Relaxed surfaces of V5W4S (Cmcm)

Miller indices refer to the conventional cell with roughly a = 3.1 Å, b = 29.9 Å, c = 6.2 Å. A slab's termination, or an adsorbate's site, needn't be the most stable one. Unless it was free, the lattice is the bulk crystal's, which may come from another functional.

A (010) slab (2 S, 10 V and 8 W atoms), relaxed in r2SCAN:
20
Lattice="3.0952 0 0 0 6.1468 0 0 0 28.8258" pbc="T T F"
S 0 4.61 7.369
V 1.548 3.089 8.346
V 1.548 6.131 8.346
W 0 1.537 9.74
V 0 4.61 9.821
W 1.548 0.007 11.352
W 1.548 3.067 11.352
V 0 1.537 12.871
W 0 4.61 12.941
V 1.548 0 14.413
V 1.548 3.073 14.413
W 0 1.537 15.884
V 0 4.61 15.955
W 1.548 3.08 17.474
W 1.548 6.14 17.474
V 0 1.537 19.005
W 0 4.61 19.086
V 1.548 0.016 20.48
V 1.548 3.058 20.48
S 0 1.537 21.456

A (112) slab (10 S, 50 V and 40 W atoms), relaxed in r2SCAN:
100
Lattice="8.7238 0 0 1.0982 15.0335 0 0 0 24.4623" pbc="T T F"
S 1.166 8.285 7.216
V 7.719 9.369 7.62
V 1.148 10.712 7.642
W 5.463 10.726 7.585
V 3.347 9.143 7.686
W 3.281 12.197 7.71
W 7.673 12.202 7.694
W 1.107 13.748 7.806
V 5.447 13.734 7.85
V 2.179 0.139 7.967
V 6.54 0.187 7.969
W 4.353 1.642 8.013
V 8.707 1.658 8.061
W 2.187 3.203 8.127
W 6.539 3.168 8.143
W 8.725 4.683 8.225
S 4.413 7.05 8.222
V 4.353 4.638 8.284
V 2.121 6.248 8.371
V 6.598 6.16 8.537
S 7.655 7.985 9.515
V 5.46 8.839 9.489
V 1.128 8.852 9.58
W 3.288 10.428 9.732
V 7.663 10.469 9.709
W 1.103 12.002 9.843
W 5.463 11.981 9.827
V 3.281 13.513 9.952
W 7.636 13.558 9.95
V 4.351 0.007 10.073
V 8.717 0.004 10.073
W 2.167 1.49 10.159
V 6.539 1.529 10.165
W 4.346 3.052 10.277
W 8.721 3.071 10.273
V 2.183 4.589 10.367
W 6.538 4.602 10.402
V 8.722 6.147 10.469
V 4.374 6.15 10.486
S 2.181 7.037 10.572
S 5.446 7.853 11.701
V 3.263 8.705 11.77
V 7.636 8.698 11.768
W 1.085 10.241 11.891
V 5.457 10.292 11.884
W 3.274 11.809 12.021
W 7.626 11.818 12.002
V 1.086 13.352 12.123
W 5.448 13.404 12.128
V 3.264 14.875 12.231
V 7.626 14.875 12.231
W 8.705 1.313 12.334
V 4.344 1.366 12.339
W 2.155 2.908 12.442
W 6.527 2.899 12.461
V 8.696 4.425 12.578
W 4.345 4.476 12.571
V 2.167 6.012 12.692
V 6.517 6.019 12.694
S 8.707 6.864 12.761
S 3.248 7.681 13.891
V 1.055 8.567 13.976
V 5.431 8.57 13.993
V 3.246 10.128 14.095
W 7.615 10.115 14.061
W 5.432 11.647 14.19
W 1.083 11.665 14.185
W 3.262 13.227 14.303
V 7.614 13.188 14.297
V 1.078 14.71 14.389
V 5.436 14.713 14.39
V 2.148 1.204 14.51
W 6.517 1.159 14.512
W 4.326 2.715 14.619
W 8.69 2.736 14.636
W 2.142 4.289 14.731
V 6.49 4.248 14.753
V 4.302 5.865 14.882
S 6.498 6.732 14.948
V 8.693 5.878 14.974
V 7.555 8.557 15.926
V 3.308 8.47 16.091
S 1.016 7.667 16.241
W 5.428 10.034 16.237
V 1.076 10.079 16.178
W 3.242 11.514 16.335
W 7.614 11.549 16.32
W 1.076 13.075 16.449
V 5.446 13.059 16.401
V 7.613 14.53 16.493
V 3.251 14.578 16.496
V 8.706 0.984 16.612
W 4.322 0.969 16.656
W 2.148 2.521 16.753
W 6.48 2.515 16.768
V 4.282 4.006 16.82
V 6.434 5.348 16.842
V 2.083 5.574 16.776
W 8.69 3.992 16.877
S 4.264 6.432 17.246

A (132) slab (10 S, 50 V and 40 W atoms), relaxed in r2SCAN:
100
Lattice="8.7238 0 0 3.2945 15.3466 0 0 0 26.2656" pbc="T T F"
S 5.574 9.824 7.142
V 3.391 10.559 7.817
V 7.702 10.564 7.767
W 9.881 11.947 7.963
V 5.516 12.002 8.012
W 3.341 13.4 8.269
W 7.673 13.409 8.288
W 5.497 14.926 8.601
V 9.86 14.92 8.644
V 4.372 0.94 8.96
V 8.749 0.982 8.975
W 6.55 2.406 9.229
V 2.182 2.435 9.275
S 3.263 8.754 9.388
W 4.376 3.931 9.567
W 8.744 3.899 9.578
V 5.471 9.758 9.645
V 9.95 9.95 9.656
V 6.557 5.301 9.925
W 2.193 5.389 9.872
W 7.67 11.337 10.018
V 3.345 11.351 10.015
S 6.6 7.689 10.172
V 4.359 6.824 10.259
W 9.862 12.873 10.347
V 8.78 6.783 10.381
W 5.496 12.875 10.373
V 7.672 14.348 10.696
W 3.309 14.392 10.699
V 2.191 0.491 11.033
V 6.552 0.498 11.031
W 4.362 1.946 11.331
V 8.739 1.984 11.348
S 9.842 8.466 11.568
W 2.191 3.493 11.676
W 6.543 3.468 11.678
V 7.619 9.243 11.697
V 3.326 9.251 11.753
V 4.373 4.967 12.002
W 8.732 4.986 12.028
W 5.479 10.783 12.099
V 9.851 10.858 12.098
V 2.184 6.504 12.326
V 6.57 6.491 12.335
S 4.377 7.351 12.54
W 7.667 12.336 12.474
W 3.302 12.353 12.464
V 5.481 13.847 12.805
W 9.839 13.909 12.819
V 0 0 13.133
V 4.362 0 13.133
W 2.179 1.437 13.447
V 6.537 1.499 13.46
S 7.641 7.996 13.726
W 4.352 3.01 13.791
W 8.717 2.993 13.802
V 9.834 8.843 13.94
V 5.448 8.856 13.931
V 2.167 4.489 14.167
W 6.539 4.564 14.167
W 3.286 10.36 14.238
V 7.645 10.38 14.264
V 8.693 6.095 14.513
V 4.4 6.103 14.568
W 5.475 11.878 14.588
W 9.828 11.854 14.59
S 2.177 6.881 14.697
V 3.279 13.363 14.918
W 7.656 13.401 14.935
V 5.466 14.849 15.235
V 9.827 14.855 15.233
V 4.346 0.998 15.57
W 8.709 0.954 15.566
W 2.156 2.474 15.918
W 6.522 2.472 15.893
V 3.238 8.563 15.884
V 7.659 8.522 16.007
S 5.418 7.658 16.093
W 4.348 4.01 16.248
V 8.673 3.996 16.25
V 5.462 10.045 16.341
W 9.826 9.958 16.393
V 2.068 5.397 16.61
V 6.547 5.588 16.62
W 3.274 11.447 16.688
W 7.642 11.416 16.699
S 8.755 6.593 16.877
W 5.468 12.94 17.037
V 9.837 12.911 16.991
V 3.27 14.365 17.29
V 7.646 14.406 17.305
V 2.159 0.427 17.622
W 6.521 0.42 17.665
W 4.345 1.938 17.978
W 8.677 1.947 17.997
V 6.502 3.345 18.254
W 2.138 3.399 18.303
V 8.628 4.788 18.449
V 4.316 4.782 18.498
S 6.444 5.523 19.124

A (021) slab (4 S, 20 V and 16 W atoms), relaxed in r2SCAN with the first 15 atoms held:
40
Lattice="3.0952 0 0 -1.5476 16.2049 0 0 0 26.7966" pbc="T T F"
W 0 14.659 11.416
W 1.548 9.862 11.72
S 0 5.608 11.804
W 0 0.514 12.231
V 0 11.866 12.56
V 1.548 6.999 12.916
W 1.548 2.551 13.057
V 1.548 13.873 13.398
W 0 8.991 13.739
V 0 4.543 13.881
V 0 15.88 14.236
W 1.548 11.028 14.566
S 1.548 5.934 14.992
W 0 1.68 15.076
W 0 13.088 15.381
W 1.548 0.27 7.542
V 1.548 11.684 7.926
V 0 2.028 8.314
V 0 13.428 8.612
W 1.548 8.453 9.046
S 1.548 3.711 9.218
W 1.548 15.497 9.372
W 0 10.678 9.673
V 1.548 5.963 10.085
V 1.548 1.35 10.241
V 1.548 12.662 10.592
V 0 7.864 10.888
V 0 3.448 11.046
V 1.548 8.097 15.749
V 1.548 3.674 15.912
V 1.548 15.116 16.264
V 0 10.198 16.556
V 0 5.568 16.689
W 1.548 0.945 17.142
W 1.548 12.263 17.416
S 0 7.823 17.571
W 0 2.961 17.769
V 0 14.373 17.986
V 1.548 9.513 18.492
W 0 11.255 19.262

A (111) slab (8 S, 40 V and 32 W atoms), relaxed in r2SCAN with the first 33 atoms held:
80
Lattice="6.8821 0 0 0.696 15.0575 0 0 0 25.4896" pbc="T T F"
V 2.762 6.024 10.699
V 1.373 13.335 10.67
W 0.677 1.282 10.947
V 6.203 8.651 10.941
V 0.677 4.38 11.232
W 6.185 11.741 11.217
S 0.677 6.823 11.458
S 4.118 7.727 11.541
V 6.186 14.804 11.499
W 5.491 2.809 11.782
V 4.118 10.17 11.766
V 5.473 5.899 12.058
W 4.118 13.268 12.052
V 3.422 1.215 12.329
V 2.032 8.526 12.3
W 3.422 4.31 12.614
W 2.05 11.614 12.594
V 2.049 14.677 12.876
W 6.863 9.986 13.137
W 1.352 2.682 13.158
V 6.863 13.081 13.423
V 1.37 5.77 13.451
W 6.167 1.028 13.7
V 4.811 8.397 13.694
V 6.167 4.127 13.985
W 4.793 11.488 13.969
S 6.167 6.569 14.21
S 2.726 7.473 14.294
V 4.794 14.55 14.252
W 4.099 2.555 14.535
V 2.726 9.916 14.519
V 4.081 5.645 14.81
W 2.726 13.014 14.804
V 4.045 0.212 7.636
W 2.702 10.573 7.788
W 4.26 3.16 7.856
V 2.693 13.646 8.107
W 2.091 1.543 8.215
V 4.203 6.089 8.213
V 0.862 9.011 8.433
S 2.097 6.979 8.538
W 0.729 12.027 8.49
V 2.135 4.557 8.552
S 5.584 8.003 8.605
V 0.003 0.012 8.759
W 6.898 3.042 8.924
V 5.611 10.464 9.046
W 5.494 13.517 9.257
V 6.916 6.093 9.351
V 3.424 8.77 9.443
V 4.79 1.448 9.599
W 3.457 11.852 9.823
W 4.848 4.513 9.89
V 3.412 14.921 10.141
W 2.72 2.924 10.413
W 1.393 10.264 10.424
V 2.035 0.954 15.069
V 0.653 8.269 15.094
W 2.012 4.025 15.324
W 0.675 11.387 15.331
V 0.675 14.432 15.612
W 6.82 2.428 15.931
W 5.451 9.796 15.876
V 5.459 12.831 16.189
V 6.868 5.509 16.32
V 3.398 8.179 16.401
W 4.769 0.756 16.492
V 4.674 3.819 16.702
W 3.398 11.265 16.79
V 3.345 14.296 16.964
S 4.709 6.28 17.142
W 2.687 2.252 17.24
S 1.322 7.335 17.246
V 1.288 9.757 17.188
V 2.542 5.288 17.311
V 6.079 8.202 17.535
W 1.333 12.767 17.464
V 0.701 0.618 17.578
W 6.157 11.083 17.924
W 0.718 3.734 17.95

A (132) slab (10 S, 50 V and 40 W atoms), relaxed in r2SCAN:
100
Lattice="8.7238 0 0 3.2945 15.3466 0 0 0 25.9237" pbc="T T F"
V 5.682 9.82 7.73
V 9.947 10.158 7.668
W 7.657 11.442 7.818
V 3.317 11.464 7.885
S 6.775 7.748 8.002
W 5.474 12.902 8.13
W 9.872 12.922 8.109
W 3.301 14.449 8.445
V 7.641 14.383 8.474
V 2.184 0.456 8.8
V 6.528 0.509 8.812
W 4.355 1.945 9.049
V 8.716 1.963 9.094
S 9.918 8.351 9.199
W 2.184 3.464 9.38
W 6.54 3.454 9.393
V 7.712 9.35 9.416
V 3.322 9.352 9.553
V 4.374 4.869 9.737
W 8.737 4.931 9.668
W 5.495 10.853 9.873
V 9.886 10.887 9.861
V 6.608 6.444 9.978
V 2.165 6.365 10.082
S 4.381 7.245 10.087
W 3.296 12.398 10.204
W 7.67 12.375 10.193
V 5.478 13.874 10.529
W 9.833 13.921 10.536
V 4.353 0.023 10.856
V 8.716 0.023 10.855
W 2.168 1.48 11.15
V 6.539 1.519 11.157
S 7.645 7.988 11.415
W 4.354 3.013 11.487
W 8.714 3.031 11.484
V 5.456 8.798 11.581
V 9.817 8.815 11.602
V 2.176 4.503 11.805
W 6.53 4.542 11.822
W 3.293 10.323 11.946
V 7.659 10.384 11.975
V 4.388 6.028 12.146
V 8.711 6.026 12.137
W 5.472 11.871 12.321
W 9.824 11.872 12.316
S 2.168 6.895 12.364
V 3.282 13.386 12.651
W 7.645 13.439 12.659
V 5.46 14.882 12.962
V 9.822 14.882 12.962
V 4.343 1.031 13.273
W 8.705 0.978 13.264
W 2.154 2.546 13.603
W 6.525 2.545 13.608
S 5.458 7.522 13.56
V 3.238 8.389 13.778
V 7.638 8.391 13.786
V 8.69 4.032 13.949
W 4.332 4.094 13.977
V 5.449 9.913 14.119
W 9.82 9.875 14.102
V 2.169 5.619 14.343
V 6.532 5.602 14.322
W 3.272 11.403 14.437
W 7.636 11.385 14.44
S 8.705 6.429 14.509
W 5.458 12.937 14.773
V 9.811 12.898 14.766
V 3.273 14.394 15.068
V 7.633 14.393 15.068
V 2.148 0.543 15.395
W 6.516 0.496 15.388
W 4.33 2.019 15.72
W 8.679 2.042 15.731
S 3.245 7.172 15.837
V 5.461 8.052 15.842
V 9.742 7.973 15.946
V 6.463 3.529 16.063
W 2.131 3.564 16.051
V 3.252 9.547 16.187
W 7.612 9.486 16.255
V 4.304 5.065 16.37
V 8.637 5.067 16.508
W 5.441 10.953 16.544
W 9.809 10.963 16.531
S 6.431 6.066 16.724
V 7.634 12.454 16.83
W 3.271 12.472 16.875
V 9.822 13.908 17.112
V 5.442 13.961 17.123
V 8.708 0.034 17.45
W 7.619 15.314 17.479
W 2.152 1.515 17.794
W 6.478 1.495 17.815
S 9.575 6.669 17.921
V 4.309 2.953 18.039
W 8.692 2.975 18.106
V 1.944 4.597 18.194
V 6.402 4.259 18.256

A (130) slab (8 S, 40 V and 32 W atoms), relaxed in r2SCAN with the first 32 atoms held:
80
Lattice="6.1468 0 0 0 15.6962 0 0 0 26.4629" pbc="T T F"
W 0.001 2.022 11.236
W 3.073 2.022 11.236
V 1.537 12.853 11.35
W 4.61 12.91 11.368
V 0.019 7.964 11.456
V 3.054 7.964 11.456
W 1.537 0.039 12.242
V 3.093 4.986 12.154
V 6.127 4.986 12.154
V 4.61 0.097 12.26
W 3.074 10.927 12.374
W 6.146 10.927 12.374
S 4.61 6.68 12.678
V 1.537 3.011 13.163
W 4.61 3.066 13.18
V 0 13.865 13.283
V 3.073 13.865 13.283
W 1.537 8.968 13.387
V 4.61 9.023 13.404
S 1.537 5.354 13.888
W 0.001 1.107 14.193
W 3.073 1.107 14.193
V 1.537 11.937 14.306
W 4.61 11.995 14.324
V 0.019 7.048 14.413
V 3.054 7.048 14.413
V 3.093 4.07 15.111
V 6.127 4.07 15.111
W 1.537 14.82 15.199
V 4.61 14.878 15.217
W 3.074 10.012 15.33
W 6.146 10.012 15.33
W 1.537 10.931 7.629
V 3.122 15.681 7.602
V 6.098 15.681 7.602
V 4.61 10.652 7.725
S 1.537 7.176 7.822
W 0.202 3.029 8.402
W 2.871 3.029 8.402
V 1.537 13.874 8.39
W 4.61 13.868 8.399
V 0.087 8.967 8.55
V 2.986 8.967 8.55
V 0.051 5.888 9.22
V 3.022 5.888 9.22
W 1.537 0.97 9.309
V 4.61 0.987 9.306
W 3.083 11.863 9.384
W 6.137 11.863 9.384
S 4.61 7.57 9.607
V 1.537 3.948 10.241
W 4.61 3.983 10.159
V 3.091 14.779 10.34
V 6.13 14.779 10.34
W 1.537 9.905 10.433
V 4.61 9.906 10.462
S 1.537 6.29 10.954
S 4.61 5.752 15.592
V 1.537 2.107 16.117
W 4.61 2.121 16.123
V 0.01 12.925 16.254
V 3.063 12.925 16.254
W 1.537 8.04 16.383
V 4.61 8.112 16.381
S 1.537 4.455 16.936
W 0.028 0.163 17.177
W 3.045 0.163 17.177
V 3.127 6.117 17.309
V 6.093 6.117 17.309
V 1.537 10.905 17.286
W 4.61 10.995 17.333
V 4.61 13.957 17.921
V 3.159 3.075 18.036
V 6.061 3.075 18.036
W 1.537 13.687 17.967
W 0.008 9.12 18.155
W 3.065 9.12 18.155
S 4.61 4.908 18.743
W 4.61 1.172 18.914
V 1.537 1.477 18.902

A (031) slab (8 S, 40 V and 32 W atoms), relaxed in r2SCAN:
80
Lattice="3.0952 0 0 0 35.2039 0 0 0 24.8445" pbc="T T F"
W 0 14.405 7.418
W 1.548 5.627 7.591
V 1.548 32.02 7.616
W 0 22.93 7.793
V 1.548 16.29 7.9
V 0 7.499 8.055
W 1.548 25.022 8.111
V 0 33.932 8.107
S 0 1.174 8.199
V 1.548 9.592 8.519
S 0 18.123 8.519
V 0 27.064 8.665
V 0 11.548 8.965
V 0 20.492 9.123
W 1.548 29.092 9.057
V 1.548 2.604 9.204
W 1.548 13.714 9.362
W 0 4.844 9.528
W 0 31.287 9.48
V 1.548 22.494 9.706
V 0 15.915 9.881
W 1.548 6.974 10.15
W 1.548 33.482 10.05
W 0 24.564 10.254
V 1.548 18.148 10.358
V 0 0.463 10.464
W 0 9.128 10.587
V 1.548 26.646 10.74
S 1.548 20.375 10.853
V 1.548 11.17 11.076
V 0 28.709 11.16
S 1.548 1.977 11.381
W 0 13.25 11.545
V 1.548 30.813 11.636
V 1.548 4.298 11.686
V 0 21.898 11.829
W 1.548 15.414 11.956
W 0 32.95 12.122
V 0 6.455 12.206
W 0 17.553 12.448
W 1.548 23.984 12.396
V 1.548 35.082 12.638
W 1.548 8.587 12.722
W 0 26.122 12.888
V 1.548 19.639 13.016
V 0 2.035 13.158
V 0 10.724 13.209
W 1.548 28.286 13.299
S 0 4.356 13.464
V 1.548 12.827 13.684
V 0 30.367 13.768
S 0 21.162 13.992
V 0 14.891 14.104
W 1.548 32.408 14.258
V 1.548 5.87 14.38
V 0 23.389 14.487
W 1.548 16.973 14.591
W 0 34.562 14.695
W 0 8.054 14.794
V 1.548 25.621 14.963
V 0 19.043 15.139
W 1.548 1.488 15.317
W 1.548 10.25 15.365
W 0 27.823 15.482
V 0 3.729 15.641
V 1.548 21.045 15.721
W 0 12.444 15.787
V 1.548 29.989 15.88
V 1.548 14.473 16.18
S 1.548 23.413 16.325
V 0 31.944 16.326
S 1.548 5.159 16.645
V 1.548 7.604 16.737
W 0 16.514 16.734
V 1.548 34.038 16.789
V 0 25.247 16.944
W 1.548 18.606 17.051
V 0 9.516 17.228
W 0 0.706 17.254
W 1.548 27.131 17.426

A (011) slab (8 S, 40 V and 32 W atoms), relaxed in r2SCAN with the first 28 atoms held:
80
Lattice="3.0952 0 0 0 30.6112 0 0 0 26.7833" pbc="T T F"
V 1.548 1.816 11.577
V 1.548 9.258 11.64
W 0 17.063 11.589
V 0 24.555 11.602
V 0 6.665 12.132
V 0 14.107 12.195
V 1.548 21.979 12.17
W 1.548 29.471 12.183
W 0 3.63 12.775
W 0 11.062 12.819
W 1.548 18.935 12.773
V 1.548 26.423 12.808
S 1.548 24.02 13.3
V 0 0.617 13.392
V 1.548 15.923 13.392
S 1.548 7.825 13.483
V 1.548 5.422 13.975
W 1.548 12.91 14.01
W 0 20.784 13.964
W 0 28.215 14.008
W 1.548 2.374 14.6
V 1.548 9.867 14.613
V 0 17.739 14.588
V 0 25.18 14.651
V 1.548 22.588 15.143
V 0 7.29 15.181
W 0 14.783 15.194
V 1.548 30.029 15.206
S 1.548 6.676 7.465
V 0 29.852 7.612
V 1.548 4.354 8.147
W 1.548 11.539 8.118
W 0 19.653 8.085
W 0 27.209 8.055
W 1.548 1.096 8.545
V 1.548 8.733 8.676
V 0 16.341 8.794
V 0 24.007 8.802
V 0 6.066 9.125
W 0 13.404 9.111
V 1.548 21.26 9.154
V 1.548 28.845 9.265
W 0 3.019 9.678
W 1.548 18.289 9.722
W 1.548 25.783 9.737
V 0 10.477 9.797
S 0 8.086 10.302
V 1.548 15.244 10.337
V 0 0.032 10.398
S 0 22.505 10.497
W 1.548 4.844 10.977
W 1.548 12.281 10.997
V 0 20.088 10.967
W 0 27.588 11.026
W 0 4.236 15.785
V 0 11.749 15.811
W 1.548 19.556 15.788
W 1.548 27.006 15.812
S 0 9.344 16.286
V 0 1.231 16.426
V 1.548 16.577 16.375
S 0 23.74 16.488
W 1.548 6.082 17.009
V 0 21.356 16.971
W 1.548 13.538 17.069
W 0 28.824 17.076
V 1.548 10.582 17.628
W 0 18.356 17.645
V 1.548 3.12 17.659
V 0 25.764 17.666
W 1.548 0.163 18.011
V 0 7.853 17.984
V 1.548 23.06 18.144
V 0 15.437 18.178
W 0 4.821 18.68
W 0 12.21 18.688
W 1.548 20.458 18.684
V 1.548 27.396 18.665
V 1.548 17.046 19.168
S 1.548 25.136 19.339

A (170) slab (10 S, 50 V and 40 W atoms), relaxed in r2SCAN with the first 36 atoms held:
100
Lattice="6.1468 0 0 0 18.4979 0 0 0 26.9311" pbc="T T F"
W 0.001 4.305 11.327
W 3.073 4.305 11.327
W 1.537 2.105 11.646
V 4.61 2.154 11.681
S 4.61 10.07 11.673
V 0 0 12.035
V 3.073 0 12.035
S 1.537 8.428 12.396
V 1.537 16.344 12.388
W 4.61 16.393 12.423
W 3.074 14.192 12.742
W 6.146 14.192 12.742
V 3.093 6.82 13.144
V 6.127 6.82 13.144
W 1.537 12.012 13.076
V 4.61 12.058 13.11
V 0.019 9.865 13.434
V 3.054 9.865 13.434
V 1.537 4.627 13.468
W 4.61 4.673 13.502
W 0.001 2.493 13.836
W 3.073 2.493 13.836
W 1.537 0.292 14.155
V 4.61 0.341 14.19
S 4.61 8.257 14.182
V 0 16.685 14.543
V 3.073 16.685 14.543
S 1.537 6.615 14.905
V 1.537 14.532 14.897
W 4.61 14.58 14.932
W 3.074 12.38 15.251
W 6.146 12.38 15.251
W 1.537 10.199 15.585
V 4.61 10.246 15.619
V 3.093 5.008 15.653
V 6.127 5.008 15.653
S 1.537 11.965 7.278
V 1.537 1.324 7.647
W 4.61 1.534 7.639
W 3.078 17.896 7.776
W 6.142 17.896 7.776
W 1.537 15.71 8.12
V 4.61 15.753 8.135
V 0.026 10.357 8.264
V 3.048 10.357 8.264
W 4.61 8.298 8.468
V 0.102 13.496 8.475
V 2.971 13.496 8.475
V 1.537 8.212 8.566
W 0.005 6.148 8.82
W 3.068 6.148 8.82
W 1.537 3.968 9.117
S 4.61 11.874 9.071
V 4.61 4.039 9.174
V 3.083 1.813 9.559
V 6.137 1.813 9.559
V 1.537 18.16 9.921
W 4.61 18.208 9.938
S 1.537 10.238 9.963
W 3.076 16.008 10.219
W 6.145 16.008 10.219
W 1.537 13.818 10.542
V 3.104 8.606 10.634
V 6.116 8.606 10.634
V 4.61 13.857 10.562
V 0.002 11.654 10.922
V 3.071 11.654 10.922
V 1.537 6.434 10.95
W 4.61 6.469 10.971
V 0.031 8.067 15.944
V 3.043 8.067 15.944
V 1.537 2.824 16.009
W 4.61 2.859 16.033
W 0.003 0.666 16.364
W 3.071 0.666 16.364
S 4.61 6.436 16.614
W 1.537 16.983 16.663
V 4.61 17.022 16.676
V 0.004 14.897 17.009
V 3.069 14.897 17.009
V 1.537 12.735 17.416
W 4.61 12.75 17.433
S 1.537 4.8 17.496
W 3.078 10.5 17.769
W 6.142 10.5 17.769
V 4.61 8.443 18.029
V 3.17 3.181 18.099
V 6.05 3.181 18.099
W 1.537 8.383 18.102
V 3.101 6.304 18.316
V 6.119 6.304 18.316
V 1.537 0.93 18.462
W 4.61 0.981 18.474
W 3.079 17.341 18.828
W 6.141 17.341 18.828
W 1.537 15.21 19.104
V 4.61 15.24 19.082
S 4.61 4.706 19.301
V 0.015 13.234 19.31
V 3.058 13.234 19.31
